Relaxed point defects in Zn4TeSe3 (R3m)

Each is one defect in a periodic cell, named by the atoms that it adds and removes. Nearby atoms may have rearranged, and its site needn't be the most stable one. Unless it was free, the lattice is the bulk crystal's, which may come from another functional.

Cl in place of one Se atom (ClSe20Te7Zn28, charge -1), relaxed in HSE06:
56
Lattice="-10.1742 -3.5244 0 -8.1393 7.0489 0 -2.0348 -1.1748 -13.2811" pbc="T T T"
Zn -6.105 -1.241 -13.279
Zn -10.225 5.837 -13.274
Zn -16.287 2.359 -13.162
Se -10.174 -1.211 -10.852
Se -6.082 -1.184 -10.861
Se -14.235 -1.105 -10.881
Se -12.16 2.347 -10.892
Se -8.079 2.308 -10.863
Se -16.185 2.431 -10.774
Se -10.218 5.85 -10.848
Zn -10.151 -3.604 -10.136
Zn -12.185 0.036 -10.126
Zn -8.116 -0.045 -10.117
Zn -16.276 0.107 -10.137
Zn -4.103 0.086 -10.117
Zn -10.11 3.468 -10.102
Zn -13.296 4.025 -9.366
Se -10.367 -3.524 -7.664
Se -12.224 0.127 -7.658
Se -4.068 0.13 -7.667
Se -6.121 3.412 -7.671
Se -9.977 3.482 -7.652
Se -8.161 -0.106 -7.646
Cl -15.019 3.107 -7.372
Zn -12.196 4.656 -7.337
Zn -12.295 -2.21 -6.889
Zn -6.145 1.101 -6.885
Zn -10.12 1.19 -6.881
Zn -8.038 4.716 -6.88
Zn -8.481 -2.344 -6.728
Zn -14.336 0.935 -6.732
Se -12.262 4.672 -4.71
Se -12.24 -2.344 -4.431
Se -6.127 1.146 -4.428
Se -10.202 1.16 -4.423
Se -8.151 4.692 -4.427
Se -8.208 -2.353 -4.328
Se -14.278 1.135 -4.331
Zn -10.268 5.833 -3.783
Zn -6.072 -1.221 -3.726
Zn -8.154 2.338 -3.663
Zn -12.226 2.418 -3.729
Zn -10.236 -1.161 -3.567
Zn -16.321 2.338 -3.58
Zn -4.095 2.305 -3.588
Te -6.108 -1.218 -1.074
Te -12.252 2.388 -1.079
Te -10.198 5.846 -1.129
Te -10.196 -1.185 -0.97
Te -16.282 2.345 -0.97
Te -8.158 2.328 -1.04
Te -4.072 2.307 -0.988
Zn -8.115 -0.014 -0.003
Zn -12.225 0.057 -0.019
Zn -10.197 3.531 -0.023
Zn -6.115 3.5 -0.002

Cl in place of one Se atom (ClSe20Te7Zn28, atomic moments summing to 0.6 μB), relaxed in HSE06:
56
Lattice="-10.1742 -3.5244 0 -8.1393 7.0489 0 -2.0348 -1.1748 -13.2811" pbc="T T T"
Zn -6.111 -1.246 -13.278
Zn -16.296 2.352 -13.176
Se -10.17 -1.207 -10.85
Se -14.235 -1.097 -10.885
Se -8.069 2.322 -10.862
Se -10.196 5.867 -10.85
Se -6.076 -1.147 -10.828
Se -16.161 2.442 -10.78
Se -12.146 2.35 -10.838
Zn -10.124 -3.596 -10.14
Zn -12.184 0.003 -10.105
Zn -8.146 -0.019 -10.095
Zn -16.272 0.12 -10.142
Zn -4.067 0.11 -10.137
Zn -10.079 3.498 -10.126
Zn -13.417 3.986 -9.516
Se -10.303 -3.556 -7.663
Se -4.109 0.101 -7.682
Se -10.073 3.459 -7.669
Se -6.153 3.455 -7.67
Se -8.172 -0.071 -7.638
Se -12.243 0.042 -7.645
Cl -14.709 3.265 -7.455
Zn -12.113 4.744 -7.208
Zn -12.267 -2.302 -6.873
Zn -6.17 1.144 -6.855
Zn -10.178 1.15 -6.855
Zn -8.112 4.694 -6.853
Zn -8.43 -2.333 -6.77
Zn -14.335 0.934 -6.761
Se -12.274 4.665 -4.667
Se -12.25 -2.365 -4.43
Se -8.193 -2.38 -4.375
Se -14.292 1.14 -4.365
Se -10.21 1.149 -4.416
Se -6.142 1.156 -4.414
Se -8.174 4.671 -4.416
Zn -10.268 5.826 -3.754
Zn -6.097 -1.209 -3.709
Zn -12.238 2.388 -3.711
Zn -10.227 -1.188 -3.605
Zn -16.336 2.322 -3.595
Zn -8.177 2.327 -3.623
Zn -4.102 2.309 -3.6
Te -6.117 -1.216 -1.067
Te -12.261 2.373 -1.074
Te -10.193 5.853 -1.105
Te -10.195 -1.192 -1.005
Te -16.285 2.338 -0.989
Te -8.176 2.34 -1.005
Te -4.074 2.299 -0.993
Zn -12.221 0.036 -0.034
Zn -8.128 -0.016 -0.007
Zn -10.226 3.54 -0.004
Zn -6.113 3.503 -0.009
Zn -8.174 7.022 -0.004

B in place of one Zn atom (BSe21Te7Zn27, charge +1), loosely relaxed in r2SCAN+rVV10:
56
Lattice="-10.1742 -3.5244 0 -8.1393 7.0489 0 -2.0348 -1.1748 -13.2811" pbc="T T T"
Zn -10.107 -1.249 -13.266
Zn -6.077 -1.086 -13.262
Zn -16.297 2.322 -13.262
Zn -12.199 2.386 -13.266
Zn -8.237 2.359 -13.262
Zn -14.22 -1.199 -13.25
Se -10.171 5.87 -11.212
Se -14.239 -1.173 -10.833
Se -10.173 -1.166 -10.845
Se -6.117 -1.179 -10.844
Se -16.267 2.336 -10.842
Se -12.219 2.347 -10.843
Se -8.142 2.347 -10.845
Zn -10.167 -3.521 -10.159
Zn -4.067 -0.006 -10.156
Zn -16.281 -0.001 -10.063
Zn -12.205 0.008 -10.052
Zn -8.143 0.009 -10.056
Zn -10.178 3.529 -10.143
Zn -14.24 3.528 -10.05
Se -10.207 -3.542 -7.697
Se -4.033 -0.029 -7.695
Se -10.176 3.54 -7.676
Se -12.218 0.017 -7.607
Se -8.147 -0.002 -7.62
Se -14.242 3.532 -7.606
Se -6.098 3.514 -7.619
Zn -8.167 -2.357 -6.897
Zn -12.209 -2.338 -6.885
Zn -10.174 1.188 -6.855
Zn -6.077 1.154 -6.897
Zn -8.138 4.701 -6.885
Zn -14.258 1.194 -6.828
Zn -12.19 4.704 -6.836
Se -12.221 -2.34 -4.415
Se -8.142 -2.347 -4.424
Se -10.181 1.149 -4.384
Se -14.283 1.207 -4.361
Se -6.093 1.161 -4.438
Se -12.16 4.713 -4.372
Se -8.146 4.686 -4.419
Zn -6.088 -1.174 -3.654
Zn -8.132 2.333 -3.657
Zn -10.176 -1.209 -3.631
Zn -16.333 2.385 -3.623
Zn -12.21 2.355 -3.639
Zn -4.086 2.37 -3.646
Zn -10.12 5.913 -3.605
Te -6.014 -1.21 -1.022
Te -12.198 2.331 -1.008
Te -8.188 2.273 -1.025
Te -4.11 2.439 -1.013
Te -10.161 -1.386 -0.898
Te -16.478 2.447 -0.892
Te -10.011 6 -0.886
B -10.169 -3.504 -0.057

B in place of one Zn atom (BSe21Te7Zn27, charge -1), loosely relaxed in r2SCAN+rVV10:
56
Lattice="-10.1742 -3.5244 0 -8.1393 7.0489 0 -2.0348 -1.1748 -13.2811" pbc="T T T"
Zn -14.201 -1.255 -13.212
Zn -8.177 2.429 -13.203
B -11.313 -4.196 -12.564
Se -10.706 5.547 -11.347
Zn -9.997 -3.435 -11.199
Se -6.146 -1.146 -10.855
Se -10.151 -1.012 -10.851
Se -16.084 2.31 -10.853
Se -12.167 2.31 -10.859
Se -14.233 -1.193 -10.791
Se -8.096 2.377 -10.784
Zn -4.051 -0.014 -10.098
Zn -10.141 3.532 -10.076
Zn -14.133 3.567 -10.078
Zn -16.236 0.017 -10.011
Zn -12.225 0.014 -10.024
Zn -8.122 0.028 -10.015
Se -10.199 -3.529 -7.878
Se -12.224 0.004 -7.57
Se -8.138 -0.014 -7.573
Se -4.038 -0.013 -7.644
Se -14.262 3.526 -7.624
Se -10.166 3.532 -7.62
Se -6.115 3.526 -7.569
Zn -12.108 -2.393 -6.888
Zn -8.255 -2.418 -6.911
Zn -12.221 4.695 -6.883
Zn -8.148 4.832 -6.883
Zn -14.261 1.2 -6.805
Zn -10.172 1.178 -6.829
Zn -6.076 1.157 -6.845
Se -12.246 -2.357 -4.42
Se -8.182 -2.368 -4.413
Se -10.178 1.091 -4.355
Se -6.109 1.145 -4.389
Se -12.282 4.648 -4.439
Se -8.19 4.71 -4.421
Se -14.33 1.208 -4.33
Zn -8.148 2.363 -3.66
Zn -6.139 -1.204 -3.585
Zn -12.219 2.316 -3.642
Zn -4.083 2.367 -3.616
Zn -10.295 5.837 -3.612
Zn -10.209 -1.287 -3.509
Zn -16.4 2.395 -3.505
Te -10.074 6.014 -1.094
Te -6.088 -1.22 -0.963
Te -12.073 2.257 -1.029
Te -8.138 2.416 -1.041
Te -4.116 2.423 -0.98
Te -10.115 -1.407 -0.758
Te -16.42 2.51 -0.767
Zn -4.012 -0.003 -0.041
Zn -8.138 0.097 -0.024
Zn -14.107 3.401 -0.018
Zn -10.163 3.708 -0.036

B in place of one Zn atom (BSe21Te7Zn27, atomic moments summing to 0.5 μB), relaxed in r2SCAN+rVV10:
56
Lattice="-10.1742 -3.5244 0 -8.1393 7.0489 0 -2.0348 -1.1748 -13.2811" pbc="T T T"
Zn -16.334 2.322 -13.252
Zn -12.197 2.394 -13.253
Zn -14.213 -1.251 -13.24
Zn -10.118 -1.299 -13.235
Zn -6.017 -1.07 -13.236
Zn -8.274 2.375 -13.228
Se -10.192 5.898 -10.928
Se -14.243 -1.198 -10.82
Se -10.173 -1.205 -10.817
Se -6.081 -1.149 -10.817
Se -16.317 2.36 -10.826
Se -12.191 2.379 -10.829
Se -8.178 2.377 -10.815
Zn -16.282 0.01 -10.084
Zn -12.202 0.019 -10.099
Zn -8.145 0.016 -10.089
Zn -14.254 3.537 -10.099
Zn -10.277 -3.574 -10.029
Zn -3.985 -0.029 -10.018
Zn -10.186 3.66 -10.04
Se -10.164 -3.516 -7.583
Se -12.202 -0.005 -7.642
Se -8.136 0.005 -7.634
Se -4.079 0.005 -7.573
Se -14.24 3.529 -7.642
Se -10.175 3.514 -7.597
Se -6.106 3.527 -7.627
Zn -8.118 -2.337 -6.866
Zn -14.23 1.184 -6.889
Zn -10.173 1.164 -6.862
Zn -8.137 4.707 -6.852
Zn -12.206 -2.342 -6.845
Zn -6.114 1.19 -6.841
Zn -12.207 4.702 -6.849
Se -8.126 -2.352 -4.407
Se -12.203 -2.343 -4.391
Se -14.231 1.172 -4.429
Se -10.173 1.173 -4.4
Se -6.104 1.178 -4.39
Se -12.213 4.684 -4.398
Se -8.142 4.696 -4.397
Zn -16.263 2.345 -3.67
Zn -10.186 5.875 -3.652
Zn -10.153 -1.165 -3.649
Zn -6.096 -1.173 -3.641
Zn -12.205 2.34 -3.63
Zn -8.138 2.356 -3.641
Zn -4.061 2.363 -3.646
Te -10.149 -1.371 -1.016
Te -5.98 -1.199 -1.002
Te -8.201 2.242 -1.005
Te -12.207 2.315 -0.985
Te -16.449 2.412 -1.037
Te -4.137 2.449 -1.007
Te -10.043 5.968 -1.021
B -10.174 -3.532 -0.713

B in place of one Zn atom (BSe21Te7Zn27, charge -3), loosely relaxed in r2SCAN+rVV10:
56
Lattice="-10.1742 -3.5244 0 -8.1393 7.0489 0 -2.0348 -1.1748 -13.2811" pbc="T T T"
Zn -12.254 2.367 -13.259
Zn -10.177 5.872 -13.273
Zn -6.198 -1.196 -13.2
Zn -14.252 -1.111 -13.204
Se -16.318 2.253 -10.899
Se -8.144 2.279 -10.87
Se -14.229 -1.256 -10.772
Se -10.12 -1.26 -10.849
Se -6.112 -1.35 -10.796
Se -12.163 2.256 -10.847
Se -10.186 5.806 -10.841
Zn -10.16 -3.606 -10.084
Zn -8.05 -0.069 -10.08
Zn -16.312 -0.064 -10.012
Zn -12.134 -0.076 -10.049
Zn -4.147 -0.15 -10.045
Zn -10.151 3.444 -9.983
Zn -14.233 2.612 -9.448
Se -10.092 -3.663 -7.632
Se -12.116 -0.137 -7.607
Se -8.216 -0.045 -7.635
Zn -14.326 1.142 -7.571
Se -6.208 3.226 -7.586
Se -10.282 3.558 -7.597
Se -3.959 -0.083 -7.522
Se -13.911 4.046 -7.279
Zn -8.089 -2.419 -6.9
Zn -10.163 1.253 -6.928
Zn -8.171 4.503 -6.902
Zn -12.066 -2.429 -6.806
Zn -6.121 0.844 -6.646
B -5.039 -1.401 -6.262
Se -14.233 1.286 -4.658
Zn -6.203 -0.925 -4.586
Se -12.091 4.817 -4.531
Se -8.243 -2.283 -4.407
Se -12.226 -2.233 -4.363
Se -10.172 1.244 -4.43
Se -8.135 4.82 -4.423
Se -6.153 1.494 -4.244
Zn -12.259 2.442 -3.806
Zn -16.198 2.391 -3.705
Zn -10.195 -1.062 -3.576
Zn -8.242 2.531 -3.575
Zn -4.052 2.606 -3.635
Zn -10.161 5.993 -3.639
Te -6.082 -1.146 -1.21
Te -16.272 2.367 -1.057
Te -12.238 2.374 -1.089
Te -8.175 2.36 -0.966
Te -4.043 2.362 -0.989
Te -10.203 5.898 -1.002
Te -10.172 -1.134 -0.945
Zn -8.016 -0.042 0
Zn -6.103 3.549 -0.013
Zn -14.246 3.649 -0.03

B in place of one Zn atom (BSe21Te7Zn27, charge -2, atomic moments summing to 0.6 μB), loosely relaxed in r2SCAN+rVV10:
56
Lattice="-10.1742 -3.5244 0 -8.1393 7.0489 0 -2.0348 -1.1748 -13.2811" pbc="T T T"
Zn -2.065 -1.181 -13.277
Zn -16.243 2.518 -13.267
Zn -14.246 -1.15 -13.213
Zn -12.223 2.364 -13.245
Se -10.139 -1.169 -10.872
Se -8.023 2.302 -10.882
Se -14.21 -1.2 -10.787
Se -6.048 -1.167 -10.845
Se -16.199 2.426 -10.807
Se -12.182 2.369 -10.815
Se -10.155 5.839 -10.849
Zn -10.17 -3.517 -10.079
Zn -12.184 0.019 -10.054
Zn -16.218 0.055 -10.088
Zn -10.035 3.468 -10.103
Zn -8.093 -0.028 -10.035
Zn -4.003 -0.047 -9.874
Zn -14.143 3.611 -9.918
Se -10.129 3.478 -7.744
Se -10.253 -3.573 -7.639
Se -12.21 0 -7.604
Se -8.139 -0.034 -7.595
Se -16.215 0.067 -7.642
Se -4.227 -0.293 -7.366
Se -14.14 3.717 -7.394
Zn -12.343 -2.413 -6.915
Zn -10.142 1.227 -6.891
Zn -6.095 1.256 -6.878
Zn -8.177 4.606 -6.893
Zn -8.247 -2.419 -6.84
Zn -14.182 1.273 -6.83
B -5.026 -1.862 -6.04
Se -11.65 4.346 -4.939
Zn -6.286 -1.115 -4.614
Se -8.361 -2.404 -4.383
Se -12.321 -2.336 -4.428
Se -10.194 1.11 -4.398
Se -14.254 1.204 -4.373
Se -6.218 1.34 -4.415
Se -8.117 4.719 -4.405
Zn -10.224 5.887 -3.706
Zn -10.303 -1.184 -3.58
Zn -16.294 2.335 -3.579
Zn -12.214 2.38 -3.642
Zn -8.256 2.403 -3.589
Zn -4.141 2.371 -3.625
Te -6.069 -1.178 -1.31
Te -10.191 5.859 -1.052
Te -10.174 -1.158 -0.955
Te -8.143 2.35 -0.962
Te -4.041 2.324 -0.998
Te -12.231 2.366 -0.998
Te -16.246 2.377 -0.949
Zn -7.999 -0.062 -0.051
Zn -4.147 -0.072 -0.015
Zn -6.068 3.527 -0.018

B in place of one Zn atom (BSe21Te7Zn27, charge +1), relaxed in HSE06:
56
Lattice="-10.1742 -3.5244 0 -8.1393 7.0489 0 -2.0348 -1.1748 -13.2811" pbc="T T T"
Zn -10.112 -1.254 -13.265
Zn -6.066 -1.081 -13.258
Zn -16.303 2.323 -13.257
Zn -12.197 2.391 -13.264
Zn -8.239 2.362 -13.254
Zn -14.211 -1.205 -13.249
Se -10.175 5.874 -11.234
Se -14.234 -1.17 -10.83
Se -10.178 -1.174 -10.843
Se -6.116 -1.177 -10.837
Se -16.269 2.335 -10.835
Se -8.139 2.347 -10.835
Se -12.219 2.352 -10.839
Zn -10.175 -3.529 -10.168
Zn -4.061 -0.005 -10.166
Zn -10.178 3.537 -10.154
Zn -16.276 -0.002 -10.058
Zn -8.146 0.004 -10.058
Zn -12.204 0.011 -10.05
Zn -14.241 3.532 -10.049
Se -10.205 -3.547 -7.703
Se -4.033 -0.02 -7.704
Se -10.177 3.54 -7.687
Se -12.223 0.016 -7.604
Se -8.14 -0.005 -7.62
Se -14.243 3.536 -7.604
Se -6.101 3.517 -7.617
Zn -8.17 -2.36 -6.889
Zn -12.205 -2.343 -6.88
Zn -10.172 1.189 -6.86
Zn -6.073 1.158 -6.897
Zn -8.143 4.7 -6.879
Zn -14.261 1.196 -6.826
Zn -12.187 4.713 -6.846
Se -12.221 -2.342 -4.412
Se -8.143 -2.347 -4.416
Se -10.184 1.139 -4.384
Se -14.284 1.212 -4.358
Se -6.09 1.164 -4.437
Se -12.161 4.71 -4.379
Se -8.15 4.69 -4.41
Zn -6.086 -1.174 -3.665
Zn -8.131 2.331 -3.67
Zn -10.177 -1.217 -3.621
Zn -16.336 2.386 -3.612
Zn -12.207 2.356 -3.638
Zn -4.083 2.372 -3.65
Zn -10.128 5.913 -3.603
Te -6.006 -1.21 -1.028
Te -12.198 2.332 -1.004
Te -8.187 2.271 -1.036
Te -4.115 2.445 -1.019
Te -10.155 -1.418 -0.888
Te -16.501 2.458 -0.888
Te -9.993 6.01 -0.883
B -10.173 -3.512 -0.062

B in place of one Zn atom (BSe21Te7Zn27, atomic moments summing to 0.5 μB), relaxed in HSE06:
56
Lattice="-10.1742 -3.5244 0 -8.1393 7.0489 0 -2.0348 -1.1748 -13.2811" pbc="T T T"
Zn -16.34 2.321 -13.25
Zn -12.19 2.415 -13.254
Zn -10.116 -1.308 -13.238
Zn -14.199 -1.243 -13.239
Zn -6.015 -1.067 -13.241
Zn -8.276 2.389 -13.234
Se -10.184 5.888 -10.942
Se -14.235 -1.196 -10.818
Se -10.169 -1.207 -10.819
Se -6.083 -1.149 -10.821
Se -16.312 2.349 -10.825
Se -12.2 2.377 -10.829
Se -8.176 2.371 -10.817
Zn -16.278 -0.002 -10.086
Zn -12.199 0.018 -10.1
Zn -8.141 0.013 -10.079
Zn -14.259 3.536 -10.1
Zn -10.276 -3.58 -10.04
Zn -3.972 -0.04 -10.035
Zn -10.186 3.657 -10.049
Se -10.169 -3.524 -7.59
Se -12.204 -0.003 -7.64
Se -8.138 0.003 -7.622
Se -4.076 0.004 -7.587
Se -14.242 3.527 -7.64
Se -10.179 3.518 -7.599
Se -6.105 3.526 -7.627
Zn -8.127 -2.343 -6.86
Zn -14.234 1.182 -6.877
Zn -10.176 1.174 -6.857
Zn -8.141 4.701 -6.852
Zn -12.208 -2.343 -6.849
Zn -6.106 1.188 -6.846
Zn -12.207 4.704 -6.85
Se -8.129 -2.351 -4.404
Se -12.213 -2.345 -4.395
Se -14.229 1.171 -4.419
Se -10.177 1.179 -4.397
Se -6.103 1.177 -4.39
Se -12.219 4.685 -4.395
Se -8.141 4.688 -4.398
Zn -10.164 -1.164 -3.658
Zn -16.263 2.342 -3.672
Zn -10.186 5.873 -3.662
Zn -6.1 -1.169 -3.632
Zn -12.207 2.347 -3.612
Zn -8.137 2.351 -3.629
Zn -4.066 2.361 -3.634
Te -10.15 -1.385 -1.024
Te -5.977 -1.203 -1.002
Te -8.201 2.242 -0.999
Te -12.203 2.321 -0.975
Te -16.468 2.43 -1.039
Te -4.134 2.46 -1.001
Te -10.023 5.988 -1.029
B -10.173 -3.523 -0.704

B in place of one Zn atom (BSe21Te7Zn27, charge -1), relaxed in HSE06:
56
Lattice="-10.1742 -3.5244 0 -8.1393 7.0489 0 -2.0348 -1.1748 -13.2811" pbc="T T T"
Zn -14.199 -1.261 -13.218
Zn -8.176 2.433 -13.206
B -11.319 -4.201 -12.579
Se -10.71 5.539 -11.371
Zn -10.011 -3.444 -11.185
Se -6.14 -1.156 -10.852
Se -10.151 -1.018 -10.854
Se -16.09 2.312 -10.863
Se -12.161 2.326 -10.856
Se -14.232 -1.188 -10.791
Se -8.092 2.379 -10.785
Zn -4.046 -0.017 -10.116
Zn -10.134 3.539 -10.081
Zn -14.139 3.562 -10.071
Zn -16.238 0.023 -10.014
Zn -12.221 0.023 -10.033
Zn -8.117 0.028 -10.028
Se -10.203 -3.53 -7.88
Se -4.039 -0.013 -7.656
Se -12.228 0.009 -7.577
Se -8.132 -0.019 -7.583
Se -14.273 3.526 -7.617
Se -10.169 3.528 -7.619
Se -6.115 3.523 -7.573
Zn -12.111 -2.39 -6.883
Zn -8.262 -2.418 -6.9
Zn -12.226 4.695 -6.878
Zn -8.146 4.828 -6.883
Zn -14.266 1.197 -6.797
Zn -10.17 1.171 -6.821
Zn -6.076 1.157 -6.844
Se -12.244 -2.362 -4.413
Se -8.183 -2.368 -4.403
Se -6.109 1.148 -4.389
Se -12.273 4.645 -4.431
Se -8.193 4.715 -4.42
Se -10.185 1.09 -4.346
Se -14.339 1.205 -4.321
Zn -8.151 2.366 -3.673
Zn -6.136 -1.203 -3.592
Zn -12.224 2.313 -3.635
Zn -4.081 2.363 -3.616
Zn -10.289 5.838 -3.598
Zn -10.208 -1.289 -3.502
Zn -16.407 2.396 -3.497
Te -8.139 2.424 -1.053
Te -10.03 6.05 -1.069
Te -6.091 -1.226 -0.963
Te -12.055 2.256 -1.022
Te -4.119 2.414 -0.984
Te -10.114 -1.43 -0.754
Te -16.444 2.521 -0.762
Zn -4.001 -0.007 -0.039
Zn -8.146 0.097 -0.028
Zn -14.113 3.394 -0.029
Zn -10.151 3.726 -0.034

Cr in place of one Zn atom (CrSe21Te7Zn27, charge +4, atomic moments summing to 1.9 μB), loosely relaxed in r2SCAN+rVV10:
56
Lattice="-10.1742 -3.5244 0 -8.1393 7.0489 0 -2.0348 -1.1748 -13.2811" pbc="T T T"
Zn -14.263 -1.193 -13.188
Zn -10.163 -1.218 -13.182
Zn -6.08 -1.17 -13.184
Cr -2.061 -1.172 -13.183
Zn -12.219 2.279 -13.201
Zn -8.163 2.256 -13.209
Zn -16.312 2.356 -13.15
Se -14.235 -1.154 -10.814
Se -10.172 -1.171 -10.811
Se -6.098 -1.173 -10.814
Se -12.204 2.343 -10.824
Se -16.274 2.356 -10.788
Se -8.122 2.352 -10.832
Se -10.164 5.866 -10.81
Zn -10.123 -3.479 -10.006
Zn -16.281 -0.001 -10.024
Zn -12.204 0.009 -10.016
Zn -8.139 0.011 -10.041
Zn -4.121 0.048 -10.021
Zn -10.159 3.438 -10.02
Zn -14.23 3.526 -10.02
Se -10.174 -3.527 -7.599
Se -12.212 0.008 -7.597
Se -8.144 0.008 -7.621
Se -4.062 -0.007 -7.611
Se -14.24 3.526 -7.601
Se -10.177 3.531 -7.612
Se -6.101 3.523 -7.607
Zn -12.208 -2.333 -6.909
Zn -8.13 -2.33 -6.904
Zn -14.249 1.186 -6.889
Zn -10.173 1.179 -6.895
Zn -6.11 1.18 -6.904
Zn -12.209 4.703 -6.882
Zn -8.135 4.698 -6.909
Se -12.217 -2.337 -4.44
Se -8.127 -2.339 -4.427
Se -14.258 1.181 -4.411
Se -10.189 1.177 -4.424
Se -6.105 1.181 -4.443
Se -12.2 4.708 -4.411
Se -8.138 4.678 -4.437
Zn -10.174 -1.169 -3.81
Zn -16.296 2.365 -3.808
Zn -10.154 5.895 -3.821
Zn -6.09 -1.145 -3.736
Zn -8.151 2.334 -3.732
Zn -12.219 2.362 -3.726
Zn -4.079 2.356 -3.733
Te -10.168 -1.193 -1.057
Te -6.049 -1.14 -1.06
Te -8.132 2.292 -1.066
Te -12.258 2.393 -1.052
Te -4.061 2.381 -1.07
Te -10.142 5.88 -1.077
Te -16.325 2.369 -1.047

Cr in place of one Zn atom (CrSe21Te7Zn27, charge +2, atomic moments summing to 1.9 μB), loosely relaxed in r2SCAN+rVV10:
56
Lattice="-10.1742 -3.5244 0 -8.1393 7.0489 0 -2.0348 -1.1748 -13.2811" pbc="T T T"
Cr -12.183 -4.653 -13.236
Zn -14.286 -1.163 -13.209
Zn -10.113 -1.205 -13.237
Zn -6.136 -1.125 -13.241
Zn -16.27 2.329 -13.242
Zn -12.192 2.323 -13.228
Zn -8.2 2.264 -13.218
Se -14.238 -1.17 -10.817
Se -10.176 -1.173 -10.836
Se -6.112 -1.182 -10.839
Se -16.276 2.336 -10.837
Se -8.136 2.347 -10.826
Se -12.211 2.353 -10.831
Se -10.174 5.869 -10.841
Zn -10.123 -3.496 -10.06
Zn -16.277 0.004 -10.051
Zn -12.202 0.01 -10.058
Zn -8.143 0.003 -10.063
Zn -4.124 0.028 -10.058
Zn -14.243 3.525 -10.056
Zn -10.171 3.469 -10.048
Se -10.181 -3.53 -7.632
Se -12.216 0.007 -7.624
Se -8.14 -0.002 -7.631
Se -4.057 -0.018 -7.631
Se -14.244 3.528 -7.62
Se -10.18 3.532 -7.623
Se -6.099 3.519 -7.62
Zn -12.209 -2.334 -6.896
Zn -8.139 -2.341 -6.892
Zn -14.249 1.188 -6.867
Zn -10.174 1.176 -6.893
Zn -6.097 1.17 -6.889
Zn -12.211 4.699 -6.85
Zn -8.132 4.696 -6.897
Se -12.228 -2.332 -4.426
Se -8.126 -2.338 -4.421
Se -14.243 1.19 -4.402
Se -10.182 1.177 -4.433
Se -6.101 1.172 -4.434
Se -12.192 4.705 -4.388
Se -8.136 4.686 -4.433
Zn -10.176 -1.165 -3.767
Zn -16.287 2.365 -3.753
Zn -6.084 -1.151 -3.656
Zn -8.136 2.336 -3.693
Zn -12.2 2.357 -3.654
Zn -4.094 2.371 -3.665
Zn -10.144 5.901 -3.744
Te -10.192 -1.155 -1.039
Te -6.067 -1.208 -1.024
Te -16.334 2.31 -1.024
Te -12.191 2.347 -1.018
Te -8.173 2.303 -1.046
Te -4.09 2.39 -1.024
Te -10.122 5.915 -1.02

Cr in place of one Zn atom (CrSe21Te7Zn27, atomic moments summing to 3.3 μB), relaxed in r2SCAN+rVV10:
56
Lattice="-10.1742 -3.5244 0 -8.1393 7.0489 0 -2.0348 -1.1748 -13.2811" pbc="T T T"
Zn -10.174 -1.167 -13.28
Zn -14.232 -1.15 -13.274
Zn -16.294 2.377 -13.252
Zn -8.135 2.364 -13.278
Zn -12.192 2.373 -13.241
Se -10.173 -1.172 -10.853
Se -6.111 -1.123 -10.921
Se -8.103 2.341 -10.854
Se -10.22 5.883 -10.854
Se -14.235 -1.146 -10.847
Se -16.392 2.346 -10.819
Se -12.098 2.347 -10.809
Zn -10.26 -3.499 -10.078
Zn -16.273 0.007 -10.069
Zn -12.188 0.003 -10.073
Zn -8.132 -0.004 -10.088
Zn -4.106 0.029 -10.09
Cr -14.244 3.486 -10.138
Zn -10.086 3.548 -10.071
Se -10.189 -3.54 -7.635
Se -12.203 -0.031 -7.626
Se -8.139 -0.023 -7.638
Se -4.083 -0.023 -7.639
Se -14.241 3.452 -7.64
Se -10.15 3.507 -7.626
Se -6.105 3.506 -7.621
Zn -12.22 -2.372 -6.859
Zn -8.135 -2.376 -6.894
Zn -10.171 1.158 -6.855
Zn -6.108 1.161 -6.861
Zn -12.207 4.673 -6.894
Zn -14.236 1.132 -6.838
Zn -8.126 4.697 -6.846
Se -12.213 -2.357 -4.417
Se -8.139 -2.356 -4.441
Se -14.241 1.173 -4.401
Se -10.177 1.174 -4.406
Se -6.105 1.166 -4.414
Se -12.215 4.688 -4.437
Se -8.135 4.695 -4.403
Zn -10.173 -1.173 -3.649
Zn -6.105 -1.183 -3.647
Zn -8.136 2.35 -3.633
Zn -16.273 2.36 -3.639
Zn -12.21 2.357 -3.614
Zn -4.067 2.354 -3.647
Zn -10.179 5.872 -3.649
Te -10.174 -1.163 -1.025
Te -6.11 -1.168 -1.028
Te -16.282 2.362 -1.011
Te -12.206 2.381 -0.981
Te -8.142 2.356 -1.005
Te -4.064 2.39 -1.037
Te -10.173 5.873 -1.025
Zn -4.067 0.046 -0.06
Zn -10.178 -3.502 0
